Relaxed structures from a DFT study of these cases:
- (2,4-dimethylpentadienyl)(ethylcyclopentadienyl)ruthenium adsorbed on a full inhibitor layer of bis(dimethylamino)dimethylsilane (bound by SiMe2(NMe2)2 → SiC6H17N2* + ½ H2; 1.9 per nm²) on bare Ru(0001)
- the reaction Ru(EtCp)(dmpd) → C14H19Ru* + H* (by C-H scission; Ru(EtCp)(dmpd) = (2,4-dimethylpentadienyl)(ethylcyclopentadienyl)ruthenium) at a full inhibitor layer of bis(dimethylamino)dimethylsilane (bound by SiMe2(NMe2)2 → SiC6H17N2* + ½ H2; 1.9 per nm²) on bare Ru(0001)
- (2,4-dimethylpentadienyl)(ethylcyclopentadienyl)ruthenium adsorbed on a full inhibitor layer of bis(dimethylamino)dimethylsilane (bound by SiMe2(NMe2)2 → SiC6H17N2* + ½ H2; 1.9 per nm²), less one molecule per cell, on bare Ru(0001)
- the reaction Ru(EtCp)(dmpd) → C14H19Ru* + H* (by C-H scission; Ru(EtCp)(dmpd) = (2,4-dimethylpentadienyl)(ethylcyclopentadienyl)ruthenium) at a full inhibitor layer of bis(dimethylamino)dimethylsilane (bound by SiMe2(NMe2)2 → SiC6H17N2* + ½ H2; 1.9 per nm²), less one molecule per cell, on bare Ru(0001)

They can include metastable forms and reference structures, such as a clean host or a free molecule. Learned potentials proposed many of the starting structures, and made any amorphous part.

A slab (C32H71N6Ru101Si3), relaxed in r2SCAN+rVV10 with the first 50 atoms held:
213
Lattice="13.485 0 0 -6.7425 11.6784 0 0 0 30" pbc="T T F"
Ru 0 1.557 6
Ru 2.697 1.557 6
Ru 5.394 1.557 6
Ru 8.091 1.557 6
Ru 10.788 1.557 6
Ru -1.349 3.893 6
Ru 1.348 3.893 6
Ru 4.045 3.893 6
Ru 6.742 3.893 6
Ru 9.439 3.893 6
Ru -2.697 6.229 6
Ru 0 6.229 6
Ru 2.697 6.229 6
Ru 5.394 6.229 6
Ru 8.091 6.229 6
Ru -4.046 8.564 6
Ru -1.349 8.564 6
Ru 1.348 8.564 6
Ru 4.045 8.564 6
Ru 6.742 8.564 6
Ru -5.394 10.9 6
Ru -2.697 10.9 6
Ru 0 10.9 6
Ru 2.697 10.9 6
Ru 5.394 10.9 6
Ru 1.348 0.779 8.126
Ru 4.045 0.779 8.126
Ru 6.742 0.779 8.126
Ru 9.439 0.779 8.126
Ru 12.136 0.779 8.126
Ru 0 3.114 8.126
Ru 2.697 3.114 8.126
Ru 5.394 3.114 8.126
Ru 8.091 3.114 8.126
Ru 10.788 3.114 8.126
Ru -1.349 5.45 8.126
Ru 1.348 5.45 8.126
Ru 4.045 5.45 8.126
Ru 6.742 5.45 8.126
Ru 9.439 5.45 8.126
Ru -2.697 7.786 8.126
Ru 0 7.786 8.126
Ru 2.697 7.786 8.126
Ru 5.394 7.786 8.126
Ru 8.091 7.786 8.126
Ru -4.046 10.121 8.126
Ru -1.349 10.121 8.126
Ru 1.348 10.121 8.126
Ru 4.045 10.121 8.126
Ru 6.742 10.121 8.126
Ru 2.691 1.555 10.249
Ru 5.394 1.559 10.249
Ru 8.086 1.555 10.24
Ru 9.443 3.892 10.249
Ru 2.704 6.221 10.248
Ru 8.086 6.224 10.248
Ru -1.35 8.584 10.215
Ru -5.398 10.905 10.235
Ru 2.698 10.902 10.246
Ru 5.393 10.903 10.245
Ru -0.01 1.564 10.269
Ru 10.8 1.559 10.252
Ru -1.341 3.882 10.253
Ru 1.346 3.888 10.264
Ru 4.058 3.89 10.257
Ru 6.73 3.899 10.273
Ru -2.702 6.227 10.254
Ru 0.004 6.231 10.254
Ru 5.398 6.219 10.251
Ru -4.049 8.563 10.252
Ru 1.348 8.561 10.26
Ru 4.042 8.566 10.255
Ru 6.742 8.567 10.251
Ru -2.683 10.9 10.252
Ru -0.012 10.896 10.253
Ru 4.046 0.74 12.286
Ru 6.747 0.736 12.291
Ru 1.393 0.775 12.282
Ru 9.401 0.761 12.269
Ru 2.68 3.095 12.276
Ru 8.098 3.102 12.267
Ru 10.737 3.114 12.34
Ru -1.357 5.439 12.279
Ru 1.353 5.475 12.276
Ru 4.017 5.468 12.348
Ru 9.442 5.468 12.279
Ru -2.716 7.789 12.324
Ru 0.002 7.787 12.323
Ru 2.684 7.797 12.294
Ru 5.384 7.826 12.274
Ru 8.111 7.815 12.281
Ru -4.085 10.144 12.286
Ru 1.385 10.134 12.306
Ru 4.03 10.085 12.291
Ru 6.763 10.089 12.281
Ru 12.134 0.737 12.361
Ru 0.019 3.139 12.412
Ru 5.406 3.085 12.375
Ru 6.769 5.487 12.379
Ru -1.347 10.119 12.418
C -1.396 8.651 13.983
H -0.52 7.872 14.125
H -2.347 7.967 14.131
C 10.4 2.978 14.462
H -1.46 5.056 14.517
C 3.86 5.605 14.494
H 0.807 0.426 14.594
N 12.175 0.601 14.612
H 3.303 2.898 14.6
N 5.402 3.045 14.642
H 9.54 2.357 14.74
N -0.196 3.342 14.747
N 6.784 5.684 14.65
H 5.752 7.562 14.672
H 7.519 7.661 14.748
H 4.38 10.446 14.727
H 4.157 1.354 14.762
H 7.453 2.514 14.83
H 0.267 5.401 14.811
H 8.871 5.818 14.84
H 3.836 6.654 14.814
H 6.672 10.588 14.788
H 10.099 0.208 14.865
H 6.308 1.178 14.892
H 10.235 3.967 14.896
H 2.929 5.164 14.86
H 1.717 10.165 14.901
H -3.67 10.282 14.903
H 8.229 4.182 14.986
C 4.149 2.404 15.077
C -0.562 4.736 15.074
C 6.646 7.088 15.095
C 6.679 11.649 15.076
C 6.48 2.213 15.21
Si 11.91 2.282 15.174
Si 5.328 4.771 15.173
C 8.045 5.215 15.246
C 4.32 11.46 15.152
H 1.435 2.098 15.282
H 1.747 3.833 15.327
C 1.01 3.062 15.543
H 1.623 7.731 15.476
Si -1.254 9.15 15.801
H 0.629 11.275 15.75
C 1.223 10.369 15.871
C -3.476 10.66 15.915
H 2.88 0.007 15.957
H -0.775 4.848 16.148
H 0.037 0.033 16.167
H 4.03 2.438 16.172
H 6.604 7.14 16.192
N -2.054 10.638 16.213
H 4.387 11.377 16.244
H 6.478 2.247 16.308
H 8.035 5.326 16.34
N 0.393 9.263 16.3
C 1.177 8.046 16.435
H -1.738 6.766 16.468
H 0.794 3.094 16.621
H -3.146 7.797 16.619
H -4.066 10.06 16.631
H 2.013 10.557 16.613
H 0.564 7.226 16.815
C -2.063 7.76 16.778
H 4.624 8.28 16.858
H 7.141 9.294 16.87
C 11.838 2.201 17.061
C 5.369 4.734 17.056
H 1.998 8.206 17.145
H 10.866 1.801 17.361
H 4.453 4.276 17.442
H -0.882 1.58 17.533
H -1.572 3.202 17.494
H 6.216 4.192 17.485
H 5.396 5.753 17.455
C -1.792 11.196 17.53
H 4.595 0.554 17.573
C 5.039 8.967 17.58
C 6.355 9.533 17.572
H -0.723 11.187 17.744
H -1.877 7.86 17.851
H 0.998 0.449 18.182
H 8.212 6.959 18.253
H -2.304 10.643 18.338
C 6.468 10.483 18.632
C 4.343 9.562 18.685
H -4.915 10.725 18.792
C -5.816 11.327 18.932
H 3.324 9.353 18.976
C 7.53 6.857 19.096
H 7.123 5.859 19.193
H -3.965 8.628 19.273
C 5.218 10.488 19.321
Ru 6.051 8.397 19.411
H 5.471 5.752 19.963
H 3.942 6.685 20.215
C 7.89 7.629 20.244
H 4.977 11.087 20.186
C 0.918 0.266 20.323
C 5.029 6.694 20.256
C -4.282 8.362 20.284
H 0.095 0.974 20.438
H 1.847 0.804 20.514
H -3.504 7.714 20.701
H -4.327 9.27 20.887
H -5.939 11.173 21.087
C 5.584 7.485 21.309
C 6.968 7.835 21.314
H 3.706 8.303 21.938
H 7.286 8.524 22.093
C 4.696 8.106 22.353
H 5.105 9.042 22.737
H 4.564 7.419 23.195

A slab (C32H71N6Ru101Si3), relaxed in r2SCAN+rVV10 with the first 50 atoms held:
213
Lattice="13.485 0 0 -6.7425 11.6784 0 0 0 30" pbc="T T F"
Ru 0 1.557 6
Ru 2.697 1.557 6
Ru 5.394 1.557 6
Ru 8.091 1.557 6
Ru 10.788 1.557 6
Ru -1.349 3.893 6
Ru 1.348 3.893 6
Ru 4.045 3.893 6
Ru 6.742 3.893 6
Ru 9.439 3.893 6
Ru -2.697 6.229 6
Ru 0 6.229 6
Ru 2.697 6.229 6
Ru 5.394 6.229 6
Ru 8.091 6.229 6
Ru -4.046 8.564 6
Ru -1.349 8.564 6
Ru 1.348 8.564 6
Ru 4.045 8.564 6
Ru 6.742 8.564 6
Ru -5.394 10.9 6
Ru -2.697 10.9 6
Ru 0 10.9 6
Ru 2.697 10.9 6
Ru 5.394 10.9 6
Ru 1.348 0.779 8.126
Ru 4.045 0.779 8.126
Ru 6.742 0.779 8.126
Ru 9.439 0.779 8.126
Ru 12.136 0.779 8.126
Ru 0 3.114 8.126
Ru 2.697 3.114 8.126
Ru 5.394 3.114 8.126
Ru 8.091 3.114 8.126
Ru 10.788 3.114 8.126
Ru -1.349 5.45 8.126
Ru 1.348 5.45 8.126
Ru 4.045 5.45 8.126
Ru 6.742 5.45 8.126
Ru 9.439 5.45 8.126
Ru -2.697 7.786 8.126
Ru 0 7.786 8.126
Ru 2.697 7.786 8.126
Ru 5.394 7.786 8.126
Ru 8.091 7.786 8.126
Ru -4.046 10.121 8.126
Ru -1.349 10.121 8.126
Ru 1.348 10.121 8.126
Ru 4.045 10.121 8.126
Ru 6.742 10.121 8.126
Ru 2.691 1.555 10.249
Ru 5.394 1.559 10.249
Ru 8.085 1.555 10.239
Ru 9.444 3.892 10.25
Ru 2.705 6.221 10.249
Ru 8.086 6.224 10.249
Ru -1.35 8.583 10.213
Ru -5.398 10.906 10.235
Ru 2.697 10.901 10.247
Ru 5.393 10.903 10.245
Ru -0.009 1.564 10.27
Ru 10.8 1.56 10.252
Ru -1.341 3.881 10.252
Ru 1.346 3.888 10.264
Ru 4.058 3.89 10.258
Ru 6.731 3.899 10.273
Ru -2.702 6.228 10.255
Ru 0.004 6.232 10.254
Ru 5.398 6.219 10.252
Ru -4.048 8.563 10.253
Ru 1.347 8.562 10.261
Ru 4.042 8.566 10.256
Ru 6.743 8.567 10.252
Ru -2.683 10.9 10.253
Ru -0.012 10.895 10.254
Ru 4.046 0.741 12.287
Ru 6.747 0.736 12.29
Ru 1.393 0.775 12.282
Ru 9.402 0.761 12.268
Ru 2.68 3.095 12.276
Ru 8.098 3.103 12.266
Ru 10.738 3.113 12.34
Ru -1.357 5.438 12.28
Ru 1.353 5.475 12.276
Ru 4.017 5.467 12.349
Ru 9.443 5.469 12.28
Ru -2.714 7.79 12.324
Ru 0.002 7.787 12.323
Ru 2.683 7.797 12.296
Ru 5.385 7.825 12.274
Ru 8.112 7.815 12.281
Ru -4.085 10.144 12.286
Ru 1.385 10.135 12.307
Ru 4.031 10.086 12.291
Ru 6.763 10.089 12.281
Ru 12.134 0.738 12.361
Ru 0.02 3.137 12.411
Ru 5.406 3.086 12.375
Ru 6.77 5.486 12.38
Ru -1.347 10.117 12.415
C -1.395 8.649 13.984
H -0.519 7.87 14.124
H -2.348 7.964 14.131
C 10.403 2.977 14.462
H -1.452 5.055 14.519
C 3.86 5.595 14.495
H 0.809 0.423 14.585
N 12.177 0.599 14.612
H 3.317 2.87 14.623
N 5.415 3.041 14.641
H 9.545 2.354 14.74
N -0.192 3.338 14.747
N 6.783 5.687 14.652
H 5.737 7.558 14.661
H 7.504 7.669 14.741
H 4.38 10.446 14.717
H 4.191 1.335 14.763
H 7.474 2.536 14.807
H 0.277 5.396 14.805
H 8.87 5.836 14.84
H 3.83 6.642 14.82
H 6.673 10.586 14.783
H 10.102 0.207 14.874
H 6.348 1.184 14.864
H 10.235 3.965 14.897
H 2.932 5.147 14.859
H 1.737 10.184 14.932
H -3.646 10.309 14.876
H 8.239 4.197 15.003
C 4.174 2.383 15.086
C -0.553 4.734 15.072
C 6.634 7.092 15.088
C 6.682 11.647 15.071
C 6.508 2.219 15.192
Si 11.913 2.28 15.174
Si 5.331 4.765 15.173
C 4.324 11.457 15.151
H 1.436 2.089 15.279
H 1.755 3.821 15.319
C 8.048 5.231 15.252
C 1.016 3.055 15.54
H 1.672 7.766 15.482
Si -1.247 9.144 15.803
H 0.618 11.276 15.763
C 1.222 10.378 15.893
C -3.468 10.659 15.902
H 2.887 0.005 15.966
H -0.76 4.849 16.147
H 0.046 0.03 16.162
H 4.069 2.407 16.183
H 6.589 7.15 16.185
N -2.052 10.629 16.219
H 4.396 11.363 16.243
H 6.515 2.24 16.291
H 8.036 5.353 16.345
N 0.399 9.26 16.301
C 1.192 8.049 16.434
H -1.726 6.757 16.47
H 0.805 3.089 16.618
H -3.136 7.785 16.619
H -4.07 10.04 16.592
H 1.995 10.576 16.651
H 0.576 7.213 16.77
C -2.053 7.751 16.779
H 4.644 8.285 16.865
H 7.162 9.299 16.869
C 11.84 2.197 17.061
C 5.371 4.726 17.057
H 1.987 8.2 17.176
H 10.88 1.768 17.359
H 4.452 4.273 17.439
H -0.863 1.599 17.535
H -1.603 3.201 17.493
H 6.214 4.178 17.485
H 5.404 5.744 17.458
C -1.803 11.167 17.547
H 4.589 0.527 17.598
C 5.061 8.973 17.585
C 6.377 9.538 17.572
H -0.738 11.149 17.777
H -1.868 7.853 17.852
H 0.996 0.479 18.2
H 8.211 6.945 18.218
H -2.33 10.606 18.34
C 6.493 10.488 18.634
C 4.369 9.566 18.691
H -4.89 10.744 18.746
C -5.792 11.334 18.927
H 3.351 9.356 18.985
C 7.543 6.849 19.073
H 7.133 5.854 19.18
H -3.936 8.605 19.209
C 5.244 10.493 19.325
Ru 6.084 8.403 19.412
H 5.488 5.767 19.975
C 7.931 7.622 20.212
C -4.234 8.343 20.226
H 5.004 11.093 20.19
C 0.974 0.232 20.336
H 3.972 6.712 20.264
C 5.06 6.712 20.28
H 1.906 0.769 20.52
H 0.152 0.933 20.492
H -3.453 7.69 20.628
H -4.26 9.252 20.829
H -5.861 11.115 21.078
C 5.645 7.499 21.32
C 7.032 7.833 21.3
H 3.785 8.328 21.991
H 7.371 8.516 22.075
C 4.784 8.129 22.381
H 5.206 9.065 22.751
H 4.671 7.447 23.23

A slab (C18H51N6Ru100Si3), relaxed in r2SCAN+rVV10 with the first 50 atoms held:
178
Lattice="13.485 0 0 -6.7425 11.6784 0 0 0 25" pbc="T T F"
Ru 0 1.557 6
Ru 2.697 1.557 6
Ru 5.394 1.557 6
Ru 8.091 1.557 6
Ru 10.788 1.557 6
Ru -1.349 3.893 6
Ru 1.348 3.893 6
Ru 4.045 3.893 6
Ru 6.742 3.893 6
Ru 9.439 3.893 6
Ru -2.697 6.229 6
Ru 0 6.229 6
Ru 2.697 6.229 6
Ru 5.394 6.229 6
Ru 8.091 6.229 6
Ru -4.046 8.564 6
Ru -1.349 8.564 6
Ru 1.348 8.564 6
Ru 4.045 8.564 6
Ru 6.742 8.564 6
Ru -5.394 10.9 6
Ru -2.697 10.9 6
Ru 0 10.9 6
Ru 2.697 10.9 6
Ru 5.394 10.9 6
Ru 1.348 0.779 8.126
Ru 4.045 0.779 8.126
Ru 6.742 0.779 8.126
Ru 9.439 0.779 8.126
Ru 12.136 0.779 8.126
Ru 0 3.114 8.126
Ru 2.697 3.114 8.126
Ru 5.394 3.114 8.126
Ru 8.091 3.114 8.126
Ru 10.788 3.114 8.126
Ru -1.349 5.45 8.126
Ru 1.348 5.45 8.126
Ru 4.045 5.45 8.126
Ru 6.742 5.45 8.126
Ru 9.439 5.45 8.126
Ru -2.697 7.786 8.126
Ru 0 7.786 8.126
Ru 2.697 7.786 8.126
Ru 5.394 7.786 8.126
Ru 8.091 7.786 8.126
Ru -4.046 10.121 8.126
Ru -1.349 10.121 8.126
Ru 1.348 10.121 8.126
Ru 4.045 10.121 8.126
Ru 6.742 10.121 8.126
Ru 2.696 1.553 10.239
Ru 5.394 1.557 10.249
Ru 4.049 3.884 10.228
Ru 0.007 6.228 10.249
Ru 5.398 6.212 10.245
Ru -2.698 6.255 10.234
Ru -1.352 8.572 10.244
Ru 4.039 8.573 10.246
Ru -2.692 10.901 10.239
Ru -0.003 10.901 10.247
Ru 2.689 10.901 10.245
Ru 5.392 10.899 10.247
Ru -0.011 1.56 10.268
Ru 8.091 1.566 10.256
Ru 10.801 1.562 10.26
Ru -1.345 3.884 10.282
Ru 1.344 3.889 10.251
Ru 6.736 3.902 10.267
Ru 9.444 3.895 10.266
Ru 2.694 6.21 10.253
Ru 8.077 6.228 10.273
Ru -4.046 8.569 10.252
Ru 1.347 8.572 10.252
Ru 6.748 8.567 10.25
Ru -5.397 10.906 10.259
Ru 1.383 0.758 12.276
Ru 4.064 0.789 12.289
Ru 6.74 0.778 12.305
Ru 9.395 0.773 12.281
Ru 2.732 3.123 12.275
Ru 5.382 3.082 12.294
Ru 8.068 3.104 12.293
Ru 1.347 5.427 12.285
Ru -1.353 5.489 12.296
Ru 4.031 5.488 12.333
Ru 9.459 5.472 12.298
Ru 0.029 7.808 12.292
Ru 2.683 7.77 12.305
Ru 5.375 7.799 12.287
Ru 8.085 7.82 12.29
Ru -4.047 10.128 12.311
Ru -1.341 10.135 12.291
Ru 1.335 10.144 12.296
Ru 4.018 10.114 12.268
Ru 6.757 10.104 12.288
Ru 12.126 0.708 12.387
Ru 0.035 3.102 12.385
Ru 10.768 3.11 12.375
Ru 6.742 5.444 12.415
Ru -2.683 7.794 12.361
C 4.14 6.807 14.031
C -2.573 6.613 14.13
H 4.902 7.676 14.13
H -1.678 5.915 14.231
H 10.035 5.934 14.319
H 3.202 7.272 14.424
H 1.4 1.162 14.492
C 10.711 3.136 14.541
H 0.104 7.114 14.482
H 9.817 0.639 14.618
H -4.109 10.305 14.586
N 11.958 0.487 14.674
H 2.279 2.671 14.702
N 0.19 2.911 14.669
N 6.646 5.579 14.732
H 3.72 10.668 14.658
H 1.183 4.766 14.828
H 8.357 6.828 14.787
H 9.772 2.708 14.906
H 4.391 3.316 14.864
H 10.746 4.158 14.925
H 6.834 7.693 14.904
H -2.354 10.15 14.859
H 5.924 10.197 14.862
C 10.606 0.01 15.044
C 1.384 2.126 15.016
H 6.885 3.483 14.97
H 8.384 4.419 14.993
H 0.896 8.629 14.962
H -6.308 11.41 15.08
Si 12.112 2.195 15.206
H -0.537 4.821 15.246
C 7.353 6.783 15.213
C 0.369 4.225 15.328
C 7.34 4.412 15.316
Si 4.919 5.707 15.309
C 0.322 7.77 15.341
C 6.137 11.186 15.29
C -3.323 10.128 15.363
C 4.318 3.997 15.717
Si -2.466 7.552 15.787
H 3.271 4.063 16.019
H 0.992 7.192 16.004
N -0.883 8.2 15.992
H 4.344 8.454 15.996
H -3.37 10.99 16.048
H 1.452 1.938 16.099
N -3.522 8.889 16.062
H 3.738 11.658 16.137
H 7.43 6.771 16.306
H 0.621 4.099 16.39
H 7.32 4.446 16.417
H 5.982 11.137 16.377
H 4.874 3.555 16.546
H 7.915 9.173 16.495
H -0.133 10.064 16.615
N 4.836 6.574 16.816
C 4.715 8.014 16.922
H -2.144 5.467 17.043
H 9.623 5.842 17.021
C -4.618 8.957 16.999
C -0.612 9.168 17.036
C 12.191 2.157 17.09
C -2.867 6.285 17.118
H 5.677 8.493 17.165
H 11.333 1.612 17.493
H -0.391 1.694 17.497
H -1.355 3.171 17.49
H 8.755 8.024 17.547
H -1.537 9.475 17.524
H 4.009 8.279 17.72
H -4.45 9.761 17.732
H 0.063 8.758 17.802
H 5.339 4.925 18.027
C 5.261 6.009 18.081
H -2.775 6.709 18.122
H 6.242 6.402 18.396
H 4.547 6.256 18.877

A slab (C32H71N6Ru101Si3), relaxed in r2SCAN+rVV10 with the first 50 atoms held:
213
Lattice="13.485 0 0 -6.7425 11.6784 0 0 0 30" pbc="T T F"
Ru 0 1.557 6
Ru 2.697 1.557 6
Ru 5.394 1.557 6
Ru 8.091 1.557 6
Ru 10.788 1.557 6
Ru -1.349 3.893 6
Ru 1.348 3.893 6
Ru 4.045 3.893 6
Ru 6.742 3.893 6
Ru 9.439 3.893 6
Ru -2.697 6.229 6
Ru 0 6.229 6
Ru 2.697 6.229 6
Ru 5.394 6.229 6
Ru 8.091 6.229 6
Ru -4.046 8.564 6
Ru -1.349 8.564 6
Ru 1.348 8.564 6
Ru 4.045 8.564 6
Ru 6.742 8.564 6
Ru -5.394 10.9 6
Ru -2.697 10.9 6
Ru 0 10.9 6
Ru 2.697 10.9 6
Ru 5.394 10.9 6
Ru 1.348 0.779 8.126
Ru 4.045 0.779 8.126
Ru 6.742 0.779 8.126
Ru 9.439 0.779 8.126
Ru 12.136 0.779 8.126
Ru 0 3.114 8.126
Ru 2.697 3.114 8.126
Ru 5.394 3.114 8.126
Ru 8.091 3.114 8.126
Ru 10.788 3.114 8.126
Ru -1.349 5.45 8.126
Ru 1.348 5.45 8.126
Ru 4.045 5.45 8.126
Ru 6.742 5.45 8.126
Ru 9.439 5.45 8.126
Ru -2.697 7.786 8.126
Ru 0 7.786 8.126
Ru 2.697 7.786 8.126
Ru 5.394 7.786 8.126
Ru 8.091 7.786 8.126
Ru -4.046 10.121 8.126
Ru -1.349 10.121 8.126
Ru 1.348 10.121 8.126
Ru 4.045 10.121 8.126
Ru 6.742 10.121 8.126
Ru 8.091 1.566 10.23
Ru 2.711 6.212 10.233
Ru 5.386 6.222 10.246
Ru -2.699 6.251 10.23
Ru -4.047 8.564 10.245
Ru 4.044 8.56 10.248
Ru 6.743 8.564 10.247
Ru -2.7 10.905 10.235
Ru 2.692 10.903 10.223
Ru 5.394 10.898 10.245
Ru 5.406 1.55 10.257
Ru -0.015 1.558 10.274
Ru 2.694 1.556 10.251
Ru 10.801 1.56 10.255
Ru -1.348 3.885 10.277
Ru 1.337 3.886 10.277
Ru 4.042 3.897 10.255
Ru 6.745 3.883 10.253
Ru 9.442 3.889 10.261
Ru 0.003 6.217 10.25
Ru 8.086 6.237 10.253
Ru -1.362 8.575 10.264
Ru 1.346 8.57 10.253
Ru -5.398 10.903 10.253
Ru 0.006 10.915 10.26
Ru 1.369 0.754 12.281
Ru 4.017 0.809 12.278
Ru 9.389 0.765 12.262
Ru 2.707 3.093 12.282
Ru 5.376 3.124 12.301
Ru 8.07 3.101 12.286
Ru -1.374 5.48 12.297
Ru 1.374 5.459 12.314
Ru 6.732 5.458 12.302
Ru 9.428 5.464 12.301
Ru -0.006 7.794 12.292
Ru 2.704 7.783 12.315
Ru 5.424 7.804 12.285
Ru 8.053 7.804 12.286
Ru -4.055 10.115 12.312
Ru -1.352 10.111 12.308
Ru 1.371 10.104 12.308
Ru 4.028 10.072 12.257
Ru 6.747 10.084 12.286
Ru 12.111 0.698 12.363
Ru 6.717 0.769 12.381
Ru 0.006 3.084 12.398
Ru 10.754 3.094 12.361
Ru 4.024 5.477 12.387
Ru -2.718 7.77 12.377
H 0.048 9.311 13.366
C 2.894 6.295 14.075
C -2.804 6.465 14.052
H 6.832 4.961 14.25
H -1.924 5.755 14.2
H 9.755 5.786 14.185
H 2.731 7.432 14.194
H 1.86 5.88 14.265
C 5.954 0.357 14.359
H 5.333 3.241 14.417
H -4.16 10.03 14.439
H -1.373 11.093 14.353
H 9.729 0.548 14.46
C 10.583 3.03 14.519
H 3.64 10.563 14.512
N 11.868 0.392 14.595
H 5.228 1.149 14.589
H 1.372 1.16 14.586
H -0.226 7.05 14.623
N 0.037 2.818 14.705
H 9.629 2.591 14.828
H 5.807 10.093 14.817
H 2.127 2.721 14.858
H 10.586 4.04 14.929
C 3.765 11.586 14.898
H -6.407 11.304 14.99
C 1.256 2.11 15.121
H 0.912 4.681 15.07
Si 11.968 2.07 15.199
H -0.843 4.677 15.189
C 6.521 5.431 15.233
H 6.556 6.514 15.15
C 6.039 11.088 15.22
H 7.479 2.275 15.436
C 0.056 4.112 15.413
H 7.484 8.491 15.42
H -2.621 10.059 15.364
C 6.954 0.203 15.466
C 5.093 3.55 15.473
C -3.69 9.891 15.456
N 5.233 4.962 15.624
H 2.926 8.758 15.564
H 4.077 3.214 15.671
Si 3.823 5.958 15.689
C -0.082 7.341 15.67
H 0.669 8.136 15.681
Si -2.888 7.263 15.772
H 7.309 5.08 15.915
H -0.424 9.896 15.867
C 7.641 1.345 15.977
N -3.963 8.6 16.004
H 3.578 11.558 15.98
H 5.778 2.988 16.113
H -4.129 10.682 16.081
H 1.267 1.915 16.205
H 0.339 6.482 16.21
C 0.306 10.642 16.165
N -1.319 7.778 16.269
C 8.12 8.425 16.317
H 5.898 11.061 16.309
N 4.379 7.457 16.378
H 1.27 10.227 16.428
H 0.141 3.973 16.498
C 3.439 8.556 16.505
H 9.148 5.378 16.605
H 3.604 1.059 16.807
H 2.43 4.101 16.769
H 7.947 7.461 16.79
H 3.978 9.467 16.789
C 2.773 5.108 16.996
C 10.011 5.938 16.964
H 7.795 9.208 17.016
C 12.021 1.934 17.081
H -2.661 5.217 17.097
C 8.291 1.45 17.248
H 1.896 5.705 17.256
H 2.676 8.377 17.284
H 11.204 1.3 17.436
H 9.555 3.181 17.377
H 7.832 3.553 17.444
H -0.532 1.518 17.47
H -1.606 2.911 17.548
Ru 6.42 0.487 17.584
H 5.843 6.505 17.564
C 5.149 7.343 17.611
C 4.211 0.897 17.686
C -1.142 8.008 17.694
H 2.212 11.074 17.723
C 8.592 2.833 17.756
H 5.724 8.261 17.776
H 3.399 5.042 17.891
H -0.432 8.825 17.864
H -2.627 10.362 17.937
H 9.766 6.342 17.95
C 8.503 0.309 18.089
H 4.9 2.957 18.231
H -0.762 7.108 18.206
H -2.089 8.284 18.16
C -2.253 11.314 18.283
C 4.912 1.895 18.424
H 4.503 7.201 18.492
H 8.644 2.837 18.846
H 8.796 0.545 19.11
C -1.377 11.506 19.396
C 5.621 1.242 19.473
H -0.77 9.534 19.925
H 6.238 1.723 20.219
C -0.962 10.492 20.412
H -0.016 10.805 20.862
H -2.964 9.968 21.067
C -2.022 10.312 21.5
H -2.219 11.256 22.012
H -1.704 9.58 22.245
